Relaxed point defects in ZrCuGe (Pnma)

Each is one defect in a periodic cell, named by the atoms that it adds and removes. Nearby atoms may have rearranged, and its site needn't be the most stable one. Unless it was free, the lattice is the bulk crystal's, which may come from another functional.

One Zr vacancy (Cu16Ge16Zr15), relaxed in r2SCAN:
47
Lattice="-6.5605 0 7.3681 -6.5605 0 -7.3681 6.5605 -7.9986 0" pbc="T T T"
Ge -1.47 -6.999 -6.631
Zr -3.362 -5.026 -5.93
Zr -6.634 -1.015 -5.141
Ge 1.793 -6.999 -4.399
Ge -4.757 -3.011 -4.423
Cu -2.158 -6.999 -4.222
Cu -2.203 -3.011 -4.235
Cu -4.379 -5.002 -3.128
Cu -4.407 -1.013 -3.124
Ge -1.824 -0.998 -2.96
Ge -1.758 -5.017 -2.928
Ge -8.318 -0.982 -2.928
Zr -6.503 -3.03 -2.232
Zr 0.058 -2.969 -2.232
Zr -3.203 -6.999 -1.468
Zr 3.31 -6.999 -1.468
Zr -3.224 -3 -1.452
Ge 1.438 -4.995 -0.754
Ge -5.123 -1.004 -0.754
Ge -5.096 -5.012 -0.737
Cu -7.699 -5.008 -0.57
Cu -1.088 -5.017 -0.583
Cu -7.649 -0.982 -0.583
Cu -1.138 -0.991 -0.57
Cu 1.064 -6.999 0.493
Cu -5.42 -6.999 0.584
Cu -5.427 -3.004 0.567
Cu 1.134 -2.995 0.567
Ge -1.469 -6.999 0.74
Ge -8.034 -2.999 0.744
Ge -1.473 -3 0.744
Zr -3.362 -0.973 1.438
Zr -3.343 -5.001 1.456
Zr -9.904 -0.998 1.456
Zr -6.634 -4.984 2.227
Zr -0.078 -4.997 2.221
Zr -6.639 -1.002 2.221
Ge 1.789 -6.999 2.924
Ge -4.757 -2.988 2.945
Cu -2.171 -6.999 3.104
Cu -2.203 -2.988 3.133
Cu -4.407 -4.986 4.244
Cu -4.379 -0.997 4.24
Ge -1.824 -5.001 4.408
Zr 0.059 -6.999 5.132
Zr -3.224 -2.999 5.916
Ge -5.096 -0.987 6.631

One Cu vacancy (Cu15Ge16Zr16), relaxed in r2SCAN:
47
Lattice="-6.5605 0 7.3681 -6.5605 0 -7.3681 6.5605 -7.9986 0" pbc="T T T"
Zr -3.352 -4.984 -5.909
Zr -6.597 -0.948 -5.189
Ge -4.74 -2.99 -4.41
Cu -2.164 -6.999 -4.26
Cu -2.125 -3.003 -4.262
Cu -4.414 -4.987 -3.096
Cu -4.415 -0.987 -3.106
Ge -1.808 -4.998 -2.971
Ge -8.369 -1.001 -2.971
Ge -1.816 -1.002 -2.946
Zr 0.062 -6.999 -2.237
Zr -6.489 -3.005 -2.221
Zr 0.071 -2.994 -2.221
Zr -3.237 -6.999 -1.465
Zr 3.325 -6.999 -1.469
Zr -3.222 -2.998 -1.459
Ge -5.1 -5.078 -0.67
Ge 1.457 -4.996 -0.723
Ge -5.104 -1.003 -0.723
Ge -11.66 -0.921 -0.67
Cu -7.668 -5.013 -0.563
Cu -1.128 -5.002 -0.584
Cu -7.689 -0.997 -0.584
Cu -1.108 -0.986 -0.563
Cu 1.114 -6.999 0.577
Cu -5.423 -3.019 0.565
Cu 1.138 -2.98 0.565
Ge -1.479 -6.999 0.724
Ge 5.057 -6.999 0.724
Ge -8.014 -3.001 0.72
Ge -1.454 -2.998 0.72
Zr -3.331 -4.991 1.47
Zr -9.892 -1.008 1.47
Zr -3.352 -1.015 1.459
Zr -6.597 -5.051 2.179
Zr -0.058 -4.993 2.229
Zr -6.618 -1.006 2.229
Ge -4.736 -6.999 2.91
Ge 1.813 -6.999 2.971
Ge -4.74 -3.009 2.958
Cu -2.131 -6.999 3.119
Cu -2.125 -2.996 3.106
Cu -4.415 -5.012 4.262
Cu -4.414 -1.012 4.272
Ge -1.816 -4.997 4.422
Zr 0.073 -6.999 5.182
Zr -3.222 -3.001 5.909

One Ge vacancy (Cu16Ge15Zr16, net moment 0.7 μB), relaxed in r2SCAN:
47
Lattice="-6.5605 0 7.3681 -6.5605 0 -7.3681 6.5605 -7.9986 0" pbc="T T T"
Ge -1.453 -6.999 -6.637
Zr -3.34 -4.995 -5.932
Zr -6.62 -0.993 -5.13
Ge -4.746 -3.019 -4.42
Cu -2.145 -3.021 -4.255
Cu -2.192 -6.999 -4.239
Cu -4.382 -5.058 -3.117
Cu -4.415 -1.011 -3.109
Ge -1.844 -0.999 -2.96
Ge -1.806 -5.013 -2.917
Ge -8.367 -0.986 -2.917
Zr 0.088 -6.999 -2.265
Zr -6.495 -3.011 -2.241
Zr 0.065 -2.988 -2.241
Zr 3.353 -6.999 -1.455
Zr -3.206 -3.028 -1.45
Zr -3.134 -6.999 -1.315
Ge -5.098 -5.017 -0.741
Ge 1.461 -4.991 -0.735
Ge -5.1 -1.008 -0.735
Cu -7.682 -4.994 -0.573
Cu -1.122 -1.005 -0.573
Cu -1.085 -5.161 -0.467
Cu -7.645 -0.838 -0.467
Cu 0.938 -6.999 0.474
Cu -5.421 -6.999 0.572
Cu -5.431 -3.015 0.56
Cu 1.13 -2.984 0.56
Ge -8.008 -2.974 0.715
Ge -1.448 -3.025 0.715
Zr -3.34 -1.004 1.436
Zr -3.335 -4.99 1.475
Zr -9.895 -1.009 1.475
Zr -6.62 -5.006 2.239
Zr -0.09 -5.002 2.213
Zr -6.651 -0.997 2.213
Ge -4.709 -6.999 2.938
Ge 1.777 -6.999 2.861
Ge -4.746 -2.98 2.948
Cu -2.14 -6.999 3.05
Cu -2.145 -2.978 3.113
Cu -4.415 -4.988 4.259
Cu -4.382 -0.941 4.251
Ge -1.844 -5 4.408
Zr 0.043 -6.999 5.087
Zr -3.206 -2.971 5.918
Ge -5.098 -0.982 6.627
